Relaxed structures: Fm-3m Xe(100) on P-4m2 InGaAs2(100) [zincblende (110)]

4 cells of Xe(100) on 3 of InGaAs2(100), with [001] along [001]; the film is strained by +1.2% and −3.1% in the plane and +2.1% along its normal. The learned potential PET-MAD placed the film on the substrate, for up to three pairs of terminations. DFT then relaxed up to 6 Å on each side of the interface, with the rest of the substrate held and the rest of the film rigid, and the same atoms of each slab alone.

The interface (As36Ga18In18Xe24), relaxed in r2SCAN+rVV10:
96
Lattice="0 5.929 0 -12.3861 0 0 0 0 56" pbc="T T F"
As -8.261 1.472 6.611
As -4.133 1.472 6.611
As -0.004 1.472 6.611
Ga -10.325 2.571 7.38
Ga -6.197 2.571 7.38
Ga -2.068 2.571 7.38
In -8.256 0.029 8.846
In -4.128 0.029 8.846
In 0.001 0.029 8.846
As -10.323 4.346 9.041
As -6.194 4.346 9.041
As -2.065 4.346 9.041
As -12.384 1.565 11.017
As -8.255 1.565 11.017
As -4.127 1.565 11.017
Ga -10.32 2.944 11.082
Ga -6.191 2.944 11.082
Ga -2.063 2.944 11.082
In -8.257 0 13.118
In -4.129 0 13.118
In 0 0 13.118
As -10.322 4.327 13.118
As -6.193 4.327 13.118
As -2.064 4.327 13.118
As -8.257 1.602 15.182
As -4.129 1.602 15.182
As 0 1.602 15.182
Ga -10.322 2.965 15.182
Ga -6.193 2.965 15.182
Ga -2.064 2.965 15.182
In -8.257 0 17.247
In -4.129 0 17.247
In 0 0 17.247
As -10.322 4.327 17.247
As -6.193 4.327 17.247
As -2.064 4.327 17.247
As -8.257 1.602 19.311
As -4.129 1.602 19.311
As 0 1.602 19.311
Ga -10.322 2.965 19.311
Ga -6.193 2.965 19.311
Ga -2.064 2.965 19.311
In -8.257 0 21.375
In -4.129 0 21.375
In 0 0 21.375
As -10.322 4.327 21.375
As -6.193 4.327 21.375
As -2.064 4.327 21.375
As -8.257 1.602 23.44
As -4.129 1.602 23.44
As 0 1.602 23.44
Ga -10.322 2.965 23.44
Ga -6.193 2.965 23.44
Ga -2.064 2.965 23.44
In -8.255 -0.001 25.503
As -10.322 4.315 25.504
As -6.196 4.306 25.517
As -2.071 4.314 25.505
In -4.137 5.928 25.502
In -0.004 5.926 25.499
As -8.264 1.613 27.596
As -4.135 1.613 27.596
As -0.006 1.618 27.585
Ga -10.328 2.999 27.618
Ga -6.2 2.996 27.645
Ga -2.071 2.998 27.62
In -8.268 5.524 29.217
In -4.136 5.523 29.217
In -0.009 5.535 29.207
As -10.337 4.108 29.812
As -6.202 4.115 29.843
As -2.066 4.108 29.814
Xe -0.124 1.193 32.93
Xe -6.33 1.163 33.16
Xe -3.293 4.147 33.592
Xe -9.362 4.153 33.641
Xe -0.141 4.149 36.544
Xe -3.229 1.18 36.626
Xe -6.32 4.143 36.619
Xe -9.436 1.185 36.651
Xe -6.33 1.183 39.746
Xe -0.137 1.183 39.746
Xe -9.427 4.147 39.746
Xe -3.234 4.147 39.746
Xe -9.427 1.183 42.869
Xe -3.234 1.183 42.869
Xe -6.33 4.147 42.869
Xe -0.137 4.147 42.869
Xe -6.345 1.182 46.075
Xe -0.152 1.182 46.075
Xe -9.442 4.147 46.075
Xe -3.249 4.147 46.075
Xe -9.428 1.187 49.301
Xe -3.235 1.187 49.301
Xe -6.331 4.151 49.301
Xe -0.138 4.151 49.301

The strained slab of Fm-3m Xe(100) alone (Xe24), relaxed in r2SCAN+rVV10:
24
Lattice="0 5.929 0 -12.3861 0 0 0 0 30.24" pbc="T T F"
Xe -6.34 1.178 7.133
Xe -0.146 1.18 7.149
Xe -9.437 4.144 7.134
Xe -3.241 4.144 7.128
Xe -9.432 1.178 10.36
Xe -3.241 1.181 10.352
Xe -6.336 4.144 10.355
Xe -0.146 4.145 10.37
Xe -6.332 1.184 13.557
Xe -0.139 1.184 13.557
Xe -9.428 4.148 13.557
Xe -3.235 4.148 13.557
Xe -9.428 1.184 16.68
Xe -3.235 1.184 16.68
Xe -6.332 4.148 16.68
Xe -0.139 4.148 16.68
Xe -6.347 1.183 19.886
Xe -0.154 1.183 19.886
Xe -9.443 4.148 19.886
Xe -3.25 4.148 19.886
Xe -9.43 1.188 23.112
Xe -3.236 1.188 23.112
Xe -6.333 4.152 23.112
Xe -0.14 4.152 23.112

The interface (As36Ga18In18Xe24), relaxed in r2SCAN+rVV10:
96
Lattice="0 5.929 0 -12.3861 0 0 0 0 56" pbc="T T F"
As -10.328 4.101 6.579
As -6.199 4.101 6.579
As -2.07 4.101 6.579
In -8.263 5.509 7.218
In -4.135 5.509 7.218
In -0.006 5.509 7.218
As -8.257 1.605 8.826
As -4.128 1.605 8.826
As 0 1.605 8.826
Ga -10.32 2.978 8.779
Ga -6.192 2.978 8.779
Ga -2.063 2.978 8.779
As -10.321 4.307 10.895
As -6.193 4.307 10.895
As -2.064 4.307 10.895
In -8.256 5.923 10.918
In -4.128 5.923 10.918
In 0.001 5.923 10.918
As -8.257 1.602 12.967
As -4.129 1.602 12.967
As 0 1.602 12.967
Ga -10.322 2.965 12.967
Ga -6.193 2.965 12.967
Ga -2.064 2.965 12.967
In -8.257 0 15.032
In -4.129 0 15.032
In 0 0 15.032
As -10.322 4.327 15.032
As -6.193 4.327 15.032
As -2.064 4.327 15.032
As -8.257 1.602 17.096
As -4.129 1.602 17.096
As 0 1.602 17.096
Ga -10.322 2.965 17.096
Ga -6.193 2.965 17.096
Ga -2.064 2.965 17.096
In -8.257 0 19.16
In -4.129 0 19.16
In 0 0 19.16
As -10.322 4.327 19.16
As -6.193 4.327 19.16
As -2.064 4.327 19.16
As -8.257 1.602 21.225
As -4.129 1.602 21.225
As 0 1.602 21.225
Ga -10.322 2.965 21.225
Ga -6.193 2.965 21.225
Ga -2.064 2.965 21.225
In -8.257 0 23.289
In -4.129 0 23.289
In 0 0 23.289
As -10.322 4.327 23.289
As -6.193 4.327 23.289
As -2.064 4.327 23.289
Ga -10.326 2.944 25.323
Ga -6.192 2.943 25.32
Ga -2.061 2.945 25.323
As -8.259 1.569 25.397
As -4.127 1.568 25.398
As -0.001 1.562 25.406
As -10.324 4.345 27.372
As -6.193 4.349 27.363
As -2.064 4.346 27.373
In -8.259 0.026 27.556
In -4.129 0.027 27.56
In -0.001 0.029 27.579
Ga -10.322 2.556 29.024
Ga -6.195 2.559 29.01
Ga -2.067 2.559 29.029
As -8.253 1.467 29.787
As -4.136 1.469 29.791
As -0.002 1.476 29.815
Xe -6.109 4.459 32.935
Xe -12.27 4.454 33.193
Xe -9.213 1.519 33.648
Xe -2.946 1.487 33.61
Xe -12.257 1.504 36.623
Xe -6.056 1.497 36.587
Xe -9.143 4.475 36.661
Xe -2.968 4.454 36.656
Xe -9.126 1.495 39.774
Xe -2.933 1.495 39.774
Xe -12.222 4.46 39.774
Xe -6.029 4.46 39.774
Xe -12.222 1.495 42.897
Xe -6.029 1.495 42.897
Xe -9.126 4.46 42.897
Xe -2.933 4.46 42.897
Xe -9.14 1.494 46.104
Xe -2.947 1.494 46.104
Xe -12.237 4.459 46.104
Xe -6.044 4.459 46.104
Xe -12.223 1.499 49.33
Xe -6.03 1.499 49.33
Xe -9.127 4.463 49.33
Xe -2.934 4.463 49.33
